Relaxed structures: AgBS2

In AgBS2, one Ag atom in 6 was replaced by Mg, K or Cd. All runs used one cell of 24 atoms, in which the atoms and the lattice relaxed.

K substituting for Ag in AgBS2 (R3c), 1 in 6, relaxed in PBEsol (VASP):
24
Lattice="-0.1513 0.004 7.3577 -0.3017 -9.5331 2.4378 7.387 4.9697 2.323" pbc="T T T"
S 3.421 0.886 2.505
B 1.678 0.458 2.613
S 1.301 -1.306 2.865
S 3.67 -4.216 3.572
Ag 2.963 -6.544 3.768
Ag 3.835 2.018 4.667
S 0.185 -7.729 4.898
S 6.343 1.61 4.963
B 6.903 3.305 5.121
Ag 3.555 -3.203 5.723
S 1.825 -0.155 6.436
B 0.644 -1.502 6.7
S 1.238 -3.206 6.754
B 5.879 -3.316 7.554
S 4.65 -2.005 7.556
S 5.284 -5.014 7.827
K 5.88 0.727 7.934
S 1.817 -6.676 8.701
B 0.675 -8.087 8.766
Ag 0.535 -4.594 8.811
Ag 2.809 -2.795 8.994
S 6.237 3.635 9.219
S 6.297 -2.743 10.942
B 5.322 -4.252 11.186
